Relaxed structures from a DFT study of interstitial H in amorphous InGaZnO4 of low density (5.24 g/cm³)

They can include metastable forms and reference structures, such as a clean host or a free molecule. Learned potentials proposed many of the starting structures, and made any amorphous part.

A periodic cell (Ga24HIn24O96Zn24, charge +1), relaxed in r2SCAN:
169
Lattice="13.1051 0 0 0 13.1051 0 0 0 13.1051" pbc="T T T"
Zn 10.709 4.549 0.114
Ga 9.745 7.664 0.137
O 5.711 12.621 0.071
Zn 4.998 1.83 0.159
O 5.152 4.083 0.327
O 1.311 5.454 0.29
O 11.495 8.159 0.34
O 0.271 10.47 0.25
O 9.352 5.909 0.498
In 2.554 7.101 0.606
O 5.698 9.471 0.622
Zn 7.594 10.144 0.555
Ga 4.689 11.052 0.588
Zn 12.428 12.098 0.664
O 3.199 1.328 0.774
O 2.875 11.281 0.856
O 10.819 0.099 0.988
O 6.65 6.638 1.147
O 8.788 8.783 1.23
O 8.156 11.891 1.278
O 6.348 1.983 1.587
O 10.219 3.244 1.596
Ga 0.471 4.341 1.558
O 12.021 5.443 1.746
In 1.519 0.811 1.841
Ga 8.147 5.957 1.886
Zn 5.536 7.994 1.874
O 0.323 2.54 1.966
Ga 5.645 3.698 2.03
O 1.375 8.248 2.049
Zn 1.39 10.4 2.002
Zn 11.604 1.88 2.112
In 12.565 7.472 2.054
In 6.505 12.985 2.185
O 3.784 6.913 2.348
Ga 9.57 12.67 2.317
In 8.427 2.616 2.469
O 7.304 4.385 2.512
O 5.076 11.452 2.491
O 0.28 12.158 2.487
Zn 9.958 9.334 2.588
O 8.256 0.699 3.118
O 1.269 5.035 3.195
In 10.779 4.688 3.321
Zn 3.178 5.264 3.346
O 4.465 3.818 3.408
O 9.203 6.205 3.368
O 11.421 8.46 3.433
O 10.16 11.195 3.372
O 10.908 0.77 3.543
O 2.484 0.645 3.648
O 2.477 10.302 3.638
In 3.224 8.424 3.725
O 5.499 8.549 3.809
In 3.66 12.097 3.951
O 5.385 0.564 4.074
Zn 5.863 10.398 4.056
O 7.336 11.56 4.228
In 12.164 12.317 4.165
O 12.046 3.296 4.295
O 9.217 3.441 4.264
O 8.732 8.879 4.397
Ga 0.42 4.292 4.708
Zn 8.155 4.98 4.694
Ga 8.892 10.719 4.688
O 11.771 5.918 4.835
In 4.66 2.336 4.938
Zn 7.045 7.97 4.929
Zn 10.533 2.043 5.049
In 10.352 7.513 5.01
O 3.299 6.712 5.075
Ga 1.739 1.329 5.191
O 1.924 3.167 5.173
In 7.152 0.307 5.31
O 6.72 6.068 5.345
O 4.48 10.892 5.455
O 0.241 0.435 5.573
Zn 4.912 5.82 5.946
H 2.706 6.66 5.853
O 9.062 0.833 5.999
O 6.616 2.333 6.006
O 11.603 11.678 6.007
O 3.314 1.039 6.151
O 9.378 5.916 6.165
O 4.281 3.976 6.311
O 8.903 11.01 6.473
O 0.442 4.695 6.574
In 11.255 4.871 6.615
O 10.482 3 6.83
Ga 2.389 3.994 6.854
O 7.409 8.349 6.945
O 10.512 8.609 6.94
Zn 10.031 12.529 6.898
O 6.239 12.568 7.047
In 8.534 2.516 7.243
Ga 4.8 11.409 7.151
Ga 12.861 12.622 7.183
In 7.727 6.239 7.399
Ga 8.874 9.427 7.399
Zn 5.673 3.332 7.519
O 2.645 5.663 7.646
O 5.429 6.539 7.789
Ga 2.859 0.904 7.949
In 12.221 9.332 7.937
O 0.307 10.956 7.865
O 7.384 4.207 8.051
O 11.308 0.059 8.23
Zn 0.572 5.946 8.151
O 0.558 7.868 8.224
Zn 5.696 8.386 8.171
O 1.123 0.306 8.322
O 2.35 2.75 8.27
O 5.199 10.159 8.443
O 3.754 12.41 8.358
O 11.528 5.683 8.528
Ga 6.208 0.382 8.607
O 4.982 1.8 8.624
O 7.871 1.123 8.709
Ga 3.98 5.933 8.88
O 8.455 10.091 9.048
O 12.392 2.875 9.16
O 8.654 6.631 9.281
Ga 11.3 1.43 9.397
Zn 1.209 11.723 9.391
Ga 1.05 3.16 9.513
O 4.877 4.484 9.632
O 9.79 2.605 9.669
Zn 11.001 4.152 9.705
O 3.51 7.486 9.759
O 11.174 9.089 9.829
Zn 6.674 10.424 9.79
Zn 7.007 4.651 9.937
O 1.071 4.98 9.894
In 10.768 7.023 9.97
In 1.518 8.073 10.075
Ga 5.056 2.751 10.246
Zn 4.187 11.796 10.175
O 6.112 12.422 10.16
O 6.307 8.437 10.252
Ga 8.289 1.813 10.38
O 0.831 10.06 10.514
Ga 7.7 7.339 10.694
O 6.866 2.891 10.786
In 9.512 10.153 10.772
O 2.381 12.314 10.872
O 1.226 2.3 11.119
O 12.902 7.379 11.103
O 11.495 0.985 11.201
O 10.992 5.327 11.279
O 6.953 5.839 11.44
In 4.527 8.446 11.434
O 4.362 1.663 11.453
O 9.221 8.077 11.5
O 8.466 0.482 11.648
O 4.289 10.507 11.634
In 0.058 5.362 11.673
O 7.655 10.722 11.698
In 12.319 9.39 11.863
Ga 7.012 12.454 11.874
In 2.488 0.919 11.992
O 10.875 11.053 11.975
Ga 12.789 1.917 12.117
O 2.381 8.474 12.128
In 2.086 10.61 12.166
Zn 10.251 12.944 12.223
O 4.384 6.801 12.647
O 12.443 3.611 12.775
Ga 5.794 5.689 12.874
O 0.505 0.51 13.058

A periodic cell (Ga24HIn24O96Zn24, charge +1), relaxed in HSE06:
169
Lattice="13.1051 0 0 0 13.1051 0 0 0 13.1051" pbc="T T T"
Zn 4.979 1.815 0.149
Zn 10.734 4.548 0.128
Ga 9.729 7.669 0.131
O 5.705 12.609 0.051
O 0.268 10.482 0.214
O 5.132 4.092 0.348
O 1.341 5.481 0.287
O 11.469 8.18 0.311
O 9.368 5.913 0.507
Zn 7.572 10.122 0.539
In 2.543 7.148 0.617
O 5.686 9.484 0.642
Ga 4.689 11.057 0.587
O 3.202 1.255 0.75
Zn 12.447 12.104 0.696
O 2.879 11.229 0.846
O 10.777 13.048 0.948
O 6.633 6.61 1.178
O 8.775 8.774 1.226
O 8.088 11.857 1.287
O 6.335 1.965 1.565
O 10.281 3.285 1.642
Ga 0.535 4.418 1.594
In 1.535 0.819 1.833
O 12.063 5.485 1.767
O 0.453 2.612 1.949
Ga 8.145 5.936 1.873
Zn 5.529 7.995 1.867
Ga 5.669 3.672 2.025
In 12.542 7.527 2.012
O 1.332 8.275 1.995
Zn 1.404 10.381 1.994
Ga 9.54 12.621 2.247
In 6.5 13.007 2.178
Zn 11.758 2.121 2.418
O 3.76 6.975 2.373
In 8.498 2.613 2.462
O 7.342 4.34 2.465
O 5.066 11.491 2.494
O 0.312 12.161 2.501
Zn 9.917 9.33 2.608
O 8.291 0.702 3.049
O 1.309 5.078 3.236
In 10.769 4.771 3.321
O 4.501 3.829 3.414
Zn 3.223 5.293 3.35
O 9.174 6.223 3.365
O 11.392 8.439 3.421
O 10.143 11.206 3.363
O 2.493 0.644 3.64
O 10.949 0.816 3.551
O 2.494 10.287 3.65
In 3.301 8.459 3.793
O 5.527 8.579 3.818
In 3.649 12.097 3.944
Zn 5.872 10.44 4.042
O 5.403 0.586 4.078
In 12.167 12.348 4.141
O 12.067 3.328 4.197
O 9.235 3.47 4.252
O 7.35 11.588 4.25
O 8.741 8.901 4.419
Ga 0.425 4.317 4.713
Zn 8.165 4.993 4.699
Ga 8.903 10.745 4.698
In 4.684 2.345 4.94
O 11.745 5.921 4.861
Zn 7.059 7.963 4.934
In 10.355 7.535 5.026
Zn 10.482 2.048 5.056
O 3.332 6.749 5.109
Ga 1.751 1.33 5.18
O 1.899 3.167 5.188
In 7.133 0.31 5.329
O 6.721 6.063 5.355
O 4.479 10.921 5.449
O 0.27 0.418 5.56
H 2.732 6.684 5.874
O 9.035 0.842 6.001
O 6.62 2.335 6.011
Zn 4.918 5.806 5.971
O 11.583 11.72 5.963
O 3.318 1.059 6.145
O 9.371 5.943 6.171
O 4.28 3.961 6.311
O 8.912 11.007 6.482
O 0.408 4.691 6.57
In 11.231 4.892 6.635
O 10.451 3.029 6.805
Ga 2.392 3.966 6.858
O 7.417 8.331 6.949
O 10.521 8.619 6.928
Zn 10.023 12.541 6.897
O 6.238 12.569 7.055
Ga 4.8 11.413 7.151
Ga 12.843 12.604 7.159
In 8.527 2.513 7.261
In 7.723 6.229 7.402
Ga 8.875 9.42 7.387
Zn 5.675 3.32 7.526
O 2.644 5.631 7.643
O 5.424 6.531 7.8
Ga 2.83 0.878 7.927
O 0.244 10.932 7.857
O 7.389 4.204 8.047
In 12.224 9.279 7.961
O 11.307 0.067 8.22
Zn 0.574 5.924 8.154
O 0.573 7.847 8.231
Zn 5.711 8.38 8.169
O 1.114 0.262 8.297
O 2.33 2.721 8.268
O 5.195 10.152 8.423
O 3.756 12.417 8.351
O 11.506 5.676 8.537
Ga 6.212 0.379 8.614
O 5.007 1.8 8.633
O 7.873 1.12 8.711
Ga 3.974 5.917 8.879
O 8.439 10.055 9.037
O 12.391 2.856 9.145
O 8.617 6.592 9.298
Ga 11.306 1.414 9.409
Zn 1.175 11.699 9.382
Ga 1.04 3.143 9.519
O 4.874 4.474 9.631
O 9.794 2.587 9.676
Zn 11.017 4.13 9.721
O 3.487 7.451 9.771
O 11.156 9.015 9.814
Zn 6.661 10.415 9.788
Zn 7.002 4.642 9.948
O 1.056 4.956 9.9
In 10.73 6.983 9.983
In 1.511 8.059 10.085
Ga 5.061 2.745 10.247
Zn 4.176 11.801 10.175
O 6.108 12.414 10.155
O 6.284 8.424 10.25
Ga 8.293 1.798 10.385
O 0.831 10.039 10.5
Ga 7.666 7.323 10.699
In 9.494 10.104 10.743
O 6.872 2.879 10.784
O 2.364 12.303 10.871
O 1.207 2.278 11.116
O 12.926 7.373 11.13
O 11.502 0.986 11.209
O 11.004 5.324 11.278
O 4.326 1.687 11.447
In 4.502 8.437 11.414
O 6.919 5.837 11.456
O 9.188 8.055 11.496
O 8.461 0.46 11.635
O 4.282 10.49 11.613
In 0.074 5.364 11.68
O 7.656 10.706 11.681
In 12.316 9.393 11.843
O 10.879 11.019 11.858
Ga 7.013 12.433 11.869
In 2.469 0.911 11.977
Ga 12.779 1.923 12.142
O 2.385 8.478 12.113
In 2.083 10.6 12.155
Zn 10.263 12.899 12.189
O 4.388 6.846 12.69
O 12.452 3.628 12.756
Ga 5.766 5.692 12.892
O 0.503 0.533 13.081

A periodic cell (Ga24HIn24O96Zn24, charge +1), relaxed in r2SCAN:
169
Lattice="13.1051 0 0 0 13.1051 0 0 0 13.1051" pbc="T T T"
Zn 10.707 4.509 0.131
Ga 9.646 7.607 0.149
O 5.21 4.05 0.263
O 0.339 10.443 0.304
O 1.411 5.242 0.392
O 11.38 8.124 0.393
Ga 4.698 11.235 0.404
O 9.301 5.844 0.522
O 5.603 9.509 0.505
Zn 7.552 10.139 0.542
O 2.976 12.06 0.493
In 2.42 7.112 0.554
Zn 12.363 12.017 0.643
H 2.905 2.712 0.766
O 3.038 1.762 0.881
O 10.781 0.067 0.976
O 6.605 6.65 1.109
O 8.694 8.744 1.242
O 8.134 11.86 1.287
O 6.472 2.034 1.443
O 10.172 3.235 1.625
Ga 0.513 4.306 1.729
In 1.397 0.721 1.846
O 12.005 5.343 1.752
Zn 5.446 8.016 1.795
O 0.236 2.49 1.932
Ga 8.072 5.933 1.899
Zn 11.518 1.821 2.012
Ga 5.581 3.645 2.006
O 1.184 8.164 2.02
In 12.42 7.38 2.102
Zn 1.139 10.194 2.109
In 6.484 13.046 2.062
O 3.728 7.013 2.22
O 5.062 11.496 2.337
Ga 9.523 12.644 2.322
In 8.393 2.64 2.508
O 0.188 12.03 2.508
O 7.204 4.39 2.573
Zn 9.855 9.277 2.622
O 8.2 0.698 3.1
O 4.336 3.761 3.304
O 1.265 4.996 3.301
In 10.748 4.645 3.368
Zn 3.202 5.402 3.433
O 9.155 6.167 3.372
O 2.592 10.249 3.37
O 10.103 11.164 3.381
O 10.857 0.756 3.512
O 11.333 8.429 3.475
O 2.409 0.597 3.603
O 5.56 8.568 3.734
In 3.307 8.38 3.823
In 3.659 12.093 3.839
Zn 5.865 10.416 3.915
O 5.335 0.608 3.957
O 7.317 11.554 4.214
In 12.06 12.269 4.159
O 9.175 3.428 4.317
O 12.04 3.286 4.359
O 8.7 8.851 4.449
Zn 8.07 4.978 4.695
Ga 8.846 10.698 4.721
Ga 0.418 4.279 4.805
In 4.554 2.348 4.887
O 11.722 5.894 4.876
O 3.324 6.67 4.948
Zn 6.986 7.948 4.955
Zn 10.555 2.011 5.054
In 10.297 7.471 5.069
In 7.123 0.345 5.187
Ga 1.67 1.269 5.17
O 1.879 3.096 5.247
O 6.634 6.046 5.398
O 4.462 10.896 5.356
O 0.181 0.356 5.537
O 9.027 0.812 5.948
O 6.597 2.365 5.894
Zn 4.726 5.932 5.989
O 11.502 11.645 5.998
O 3.271 0.968 6.088
O 9.324 5.865 6.207
O 4.234 3.967 6.292
O 8.85 10.959 6.51
O 0.427 4.66 6.657
In 11.229 4.83 6.661
O 10.478 2.944 6.866
Ga 2.384 3.956 6.917
Zn 9.937 12.511 6.915
O 7.366 8.324 6.979
Ga 4.831 11.423 7.049
O 6.256 12.603 6.954
In 8.495 2.533 7.126
O 10.498 8.52 7.053
Ga 12.761 12.547 7.16
Zn 5.67 3.333 7.409
In 7.618 6.197 7.387
Ga 8.852 9.37 7.419
O 2.628 5.539 7.845
Ga 2.763 0.811 7.875
O 5.384 6.513 7.855
O 0.164 10.891 7.928
O 7.336 4.152 8.092
In 12.212 9.194 8.093
O 11.236 0.047 8.205
O 1.047 0.221 8.242
Zn 5.588 8.366 8.225
O 2.39 2.649 8.322
Zn 0.619 5.875 8.256
O 3.767 12.4 8.262
O 5.25 10.191 8.363
Ga 6.285 0.385 8.531
O 5.061 1.797 8.54
O 0.54 7.774 8.482
O 11.502 5.614 8.573
O 7.924 1.182 8.675
Ga 3.967 5.934 9.001
O 8.556 10.03 9.098
O 12.458 2.79 9.236
O 8.524 6.597 9.273
Ga 11.299 1.387 9.403
Zn 1.106 11.692 9.406
Ga 1.121 3.061 9.615
Zn 6.74 10.417 9.707
O 9.868 2.615 9.831
O 4.846 4.47 9.758
O 3.598 7.549 9.833
Zn 11.154 4.107 9.855
In 10.536 6.911 9.895
Zn 6.922 4.565 9.976
O 1.058 4.873 9.995
O 11.245 8.873 10.026
Zn 4.189 11.792 10.05
Ga 4.919 2.69 10.129
O 6.182 12.402 10.057
In 1.642 8.089 10.231
O 6.277 8.489 10.275
Ga 8.321 1.823 10.367
O 0.82 10.034 10.59
Ga 7.6 7.321 10.698
O 2.368 12.343 10.745
O 6.792 2.76 10.906
In 9.57 10.064 10.856
O 11.605 0.797 11.147
O 1.36 2.163 11.197
O 11.061 5.44 11.322
O 6.923 5.795 11.439
O 4.398 1.653 11.475
O 9.12 8.016 11.517
O 8.523 0.461 11.598
In 4.626 8.567 11.622
O 4.355 10.665 11.596
O 0.337 7.352 11.678
O 7.698 10.696 11.688
In 0.114 5.281 11.79
Ga 7.077 12.428 11.762
In 12.39 9.245 11.982
In 2.648 0.757 12.139
Ga 12.85 1.805 12.067
O 10.938 10.975 12.056
In 2.076 10.758 12.183
Zn 10.288 12.893 12.184
O 2.603 8.73 12.327
O 12.306 3.479 12.605
O 4.287 6.744 12.559
Zn 5.762 2.186 12.731
Ga 5.725 5.713 12.848
O 0.508 0.404 13.074
O 5.827 12.724 13.065

A periodic cell (Ga24HIn24O96Zn24, charge +1), relaxed in HSE06:
169
Lattice="13.1051 0 0 0 13.1051 0 0 0 13.1051" pbc="T T T"
Zn 10.706 4.508 0.126
Ga 9.637 7.62 0.144
O 5.217 4.07 0.282
O 0.34 10.453 0.287
O 1.388 5.288 0.395
O 11.37 8.134 0.367
Ga 4.708 11.227 0.395
O 9.303 5.858 0.517
O 5.601 9.524 0.514
Zn 7.552 10.146 0.535
O 2.99 12.029 0.466
In 2.43 7.128 0.584
H 2.901 2.694 0.748
Zn 12.397 12.038 0.665
O 3.026 1.749 0.878
O 10.784 0.046 0.98
O 6.61 6.649 1.132
O 8.7 8.756 1.237
O 8.125 11.863 1.301
O 6.465 2.037 1.444
O 10.164 3.241 1.618
Ga 0.509 4.331 1.733
O 12.002 5.357 1.768
Zn 5.449 8.025 1.796
In 1.388 0.762 1.863
O 0.233 2.514 1.932
Ga 8.081 5.922 1.894
Zn 11.51 1.841 2.024
Ga 5.585 3.645 2.017
O 1.147 8.17 1.977
In 12.398 7.396 2.066
Zn 1.143 10.187 2.109
In 6.488 13.058 2.053
O 3.716 7.053 2.248
O 5.064 11.525 2.341
Ga 9.52 12.641 2.321
In 8.397 2.644 2.504
O 0.204 12.043 2.52
O 7.214 4.38 2.558
Zn 9.844 9.282 2.635
O 8.204 0.71 3.081
O 4.354 3.768 3.324
O 1.272 4.982 3.312
In 10.748 4.661 3.372
O 9.155 6.167 3.364
O 2.605 10.235 3.377
O 10.102 11.17 3.382
O 10.861 0.762 3.513
Zn 3.199 5.421 3.455
O 11.323 8.409 3.459
O 2.411 0.586 3.6
O 5.58 8.595 3.743
In 3.655 12.09 3.825
In 3.361 8.404 3.866
Zn 5.873 10.451 3.909
O 5.349 0.621 3.964
O 7.337 11.565 4.237
In 12.068 12.296 4.154
O 12.031 3.298 4.343
O 9.176 3.442 4.295
O 8.714 8.861 4.464
Zn 8.088 4.998 4.696
Ga 8.864 10.707 4.733
Ga 0.41 4.269 4.81
In 4.582 2.349 4.895
O 11.701 5.895 4.889
Zn 10.535 2.034 5.048
O 3.352 6.695 4.964
Zn 7 7.944 4.958
In 10.309 7.481 5.07
In 7.123 0.347 5.19
Ga 1.685 1.262 5.17
O 1.856 3.087 5.263
O 4.458 10.919 5.35
O 6.642 6.047 5.413
O 0.208 0.337 5.534
O 6.601 2.36 5.909
O 9.016 0.823 5.953
Zn 4.733 5.918 6.008
O 11.498 11.672 5.975
O 3.279 0.985 6.089
O 9.321 5.889 6.206
O 4.233 3.951 6.295
O 8.868 10.956 6.518
O 0.409 4.66 6.653
In 11.216 4.848 6.665
O 10.443 2.981 6.854
Ga 2.383 3.932 6.92
Zn 9.941 12.523 6.914
O 7.377 8.314 6.985
O 10.508 8.533 7.029
Ga 4.836 11.428 7.045
O 6.259 12.606 6.955
In 8.486 2.526 7.139
Ga 12.759 12.531 7.153
Zn 5.67 3.326 7.424
In 7.627 6.192 7.391
Ga 8.861 9.364 7.414
O 2.63 5.509 7.846
Ga 2.755 0.797 7.866
O 5.381 6.509 7.868
O 0.126 10.872 7.927
O 7.34 4.156 8.094
In 12.212 9.163 8.089
O 11.245 0.05 8.208
O 1.055 0.183 8.226
Zn 0.626 5.867 8.245
Zn 5.619 8.366 8.211
O 2.373 2.628 8.32
O 5.249 10.187 8.346
O 3.78 12.408 8.257
Ga 6.281 0.38 8.532
O 0.556 7.771 8.454
O 5.071 1.795 8.558
O 11.481 5.613 8.575
O 7.912 1.187 8.682
Ga 3.962 5.923 9
O 8.547 10.011 9.091
O 12.464 2.768 9.248
O 8.524 6.595 9.277
Ga 11.31 1.368 9.425
Zn 1.092 11.673 9.402
Ga 1.121 3.052 9.623
Zn 6.734 10.409 9.707
O 9.874 2.589 9.842
Zn 11.155 4.091 9.839
O 4.837 4.455 9.756
In 10.533 6.89 9.917
O 3.564 7.512 9.857
Zn 6.905 4.561 9.984
O 1.044 4.859 9.999
O 11.23 8.847 10.002
Zn 4.185 11.78 10.045
Ga 4.918 2.68 10.141
O 6.18 12.396 10.054
In 1.617 8.078 10.22
O 6.263 8.478 10.275
Ga 8.322 1.813 10.371
O 0.824 10.021 10.585
Ga 7.593 7.321 10.69
In 9.564 10.04 10.833
O 2.368 12.327 10.75
O 6.797 2.756 10.911
O 11.619 0.8 11.169
O 1.372 2.143 11.194
O 11.056 5.415 11.317
O 6.907 5.806 11.44
O 4.386 1.667 11.495
O 9.108 8.011 11.513
O 8.524 0.448 11.591
O 0.266 7.355 11.606
In 4.595 8.547 11.597
O 4.347 10.629 11.579
O 7.71 10.692 11.678
In 0.111 5.293 11.783
Ga 7.082 12.417 11.751
In 12.383 9.26 11.968
O 10.93 10.958 12
In 2.649 0.735 12.142
Ga 12.866 1.815 12.073
In 2.082 10.734 12.173
Zn 10.297 12.876 12.186
O 2.575 8.7 12.311
O 12.333 3.492 12.605
O 4.305 6.773 12.607
Zn 5.763 2.219 12.732
Ga 5.735 5.729 12.866
O 0.525 0.427 13.095
O 5.84 12.701 13.058

A periodic cell (Ga24HIn24O96Zn24, charge +1), relaxed in r2SCAN:
169
Lattice="13.1051 0 0 0 13.1051 0 0 0 13.1051" pbc="T T T"
O 5.714 12.636 0.038
Zn 5.009 1.896 0.126
Zn 10.71 4.523 0.147
Ga 9.695 7.65 0.163
O 0.283 10.464 0.203
O 5.165 4.053 0.324
O 1.349 5.424 0.311
O 11.429 8.175 0.353
O 9.35 5.892 0.545
O 5.639 9.449 0.545
Zn 7.541 10.115 0.534
Ga 4.672 11.078 0.545
In 2.545 7.121 0.611
Zn 12.437 12.073 0.646
O 3.242 1.306 0.753
O 2.861 11.324 0.828
O 10.801 13.09 0.95
O 6.628 6.64 1.123
O 8.733 8.773 1.252
O 8.094 11.852 1.262
O 6.367 2.001 1.577
O 10.238 3.274 1.663
Ga 0.57 4.405 1.662
In 1.556 0.795 1.802
O 12.051 5.441 1.756
O 0.433 2.582 1.915
Ga 8.106 5.966 1.902
Zn 5.501 8.001 1.859
Ga 5.625 3.697 2.047
In 12.527 7.49 2.041
O 1.295 8.26 1.95
Zn 1.436 10.318 1.964
In 6.477 13.016 2.145
Ga 9.527 12.639 2.222
O 3.79 7.023 2.292
Zn 11.733 2.107 2.351
O 5.08 11.458 2.45
O 0.324 12.11 2.447
In 8.434 2.633 2.486
O 7.281 4.394 2.548
Zn 9.915 9.325 2.601
O 8.272 0.694 3.062
In 10.752 4.759 3.334
O 1.309 5.078 3.263
O 4.407 3.805 3.378
O 9.16 6.245 3.39
O 11.396 8.477 3.444
O 10.156 11.227 3.355
O 10.935 0.834 3.545
Zn 3.246 5.404 3.477
O 2.536 10.24 3.595
O 2.423 0.601 3.653
O 5.595 8.571 3.791
In 3.327 8.391 3.903
In 3.638 12.066 3.911
O 5.345 0.587 4.038
Zn 5.877 10.42 4.013
In 12.155 12.355 4.024
O 12.074 3.315 4.203
O 7.322 11.607 4.22
O 9.206 3.479 4.294
O 8.747 8.926 4.426
Ga 0.423 4.342 4.741
Zn 8.111 5.002 4.704
Ga 8.865 10.771 4.667
In 4.606 2.358 4.918
O 11.763 5.918 4.856
O 3.351 6.663 4.995
In 10.355 7.538 5.033
Zn 7.061 7.973 4.952
Zn 10.533 2.083 5.054
Ga 1.693 1.297 5.196
O 1.863 3.128 5.22
In 7.111 0.358 5.26
O 6.703 6.077 5.402
O 4.491 10.895 5.431
O 0.185 0.356 5.556
O 9.037 0.87 5.945
O 11.511 11.678 5.889
O 6.601 2.362 5.966
Zn 4.801 5.934 5.966
H 11.332 10.735 6.02
O 3.281 1.011 6.132
O 9.394 5.979 6.207
O 4.262 3.982 6.3
O 8.943 11.048 6.461
O 0.415 4.693 6.605
In 11.252 4.909 6.667
O 10.484 3.022 6.821
Ga 2.405 3.987 6.87
O 10.604 8.787 6.882
O 7.436 8.377 6.967
O 6.267 12.577 7.015
Zn 9.831 12.634 7.047
Ga 4.821 11.423 7.122
In 8.51 2.567 7.176
Ga 12.855 12.66 7.208
In 7.689 6.253 7.401
Ga 8.893 9.457 7.391
Zn 5.66 3.374 7.492
O 2.641 5.552 7.817
O 5.439 6.539 7.825
O 0.156 10.959 7.837
Ga 2.858 0.888 7.935
O 7.393 4.203 8.038
O 11.283 0.107 8.144
In 12.289 9.207 8.123
Zn 0.642 5.917 8.185
Zn 5.637 8.381 8.214
O 1.118 0.268 8.306
O 2.367 2.706 8.287
O 0.658 7.828 8.298
O 3.75 12.401 8.326
O 5.23 10.181 8.418
Ga 6.278 0.393 8.575
O 5.048 1.796 8.585
O 11.532 5.701 8.573
O 7.975 1.088 8.65
Ga 4.014 5.917 8.945
O 8.508 10.165 9.031
O 12.43 2.859 9.121
O 8.611 6.607 9.298
Ga 11.327 1.434 9.389
Zn 1.188 11.673 9.359
Ga 1.081 3.154 9.537
O 4.937 4.46 9.646
O 9.844 2.604 9.707
Zn 11.078 4.137 9.749
O 3.593 7.505 9.79
Zn 6.701 10.439 9.755
Zn 7.046 4.622 9.943
O 11.148 8.988 9.894
O 1.045 4.953 9.958
In 10.675 6.957 10.027
Zn 4.203 11.815 10.14
O 6.144 12.437 10.123
Ga 5.095 2.718 10.216
In 1.598 8.014 10.161
Ga 8.341 1.78 10.35
O 6.316 8.468 10.261
O 0.83 10.021 10.459
Ga 7.652 7.317 10.709
O 6.91 2.84 10.752
In 9.491 10.113 10.801
O 2.369 12.318 10.818
O 11.557 0.894 11.15
O 1.232 2.269 11.126
O 12.986 7.361 11.207
O 10.975 5.325 11.315
O 4.378 1.649 11.423
O 6.953 5.805 11.452
O 9.165 8.052 11.525
In 4.583 8.492 11.518
O 8.5 0.442 11.609
O 4.294 10.562 11.613
In 0.053 5.329 11.736
O 7.636 10.708 11.687
In 12.329 9.341 11.877
O 10.896 11.009 11.931
Ga 7.019 12.453 11.854
In 2.512 0.9 11.976
Ga 12.79 1.877 12.118
O 2.441 8.529 12.148
In 2.076 10.641 12.129
Zn 10.283 12.896 12.182
O 4.349 6.753 12.587
O 12.365 3.556 12.708
Ga 5.764 5.672 12.866
O 0.523 0.484 13.054
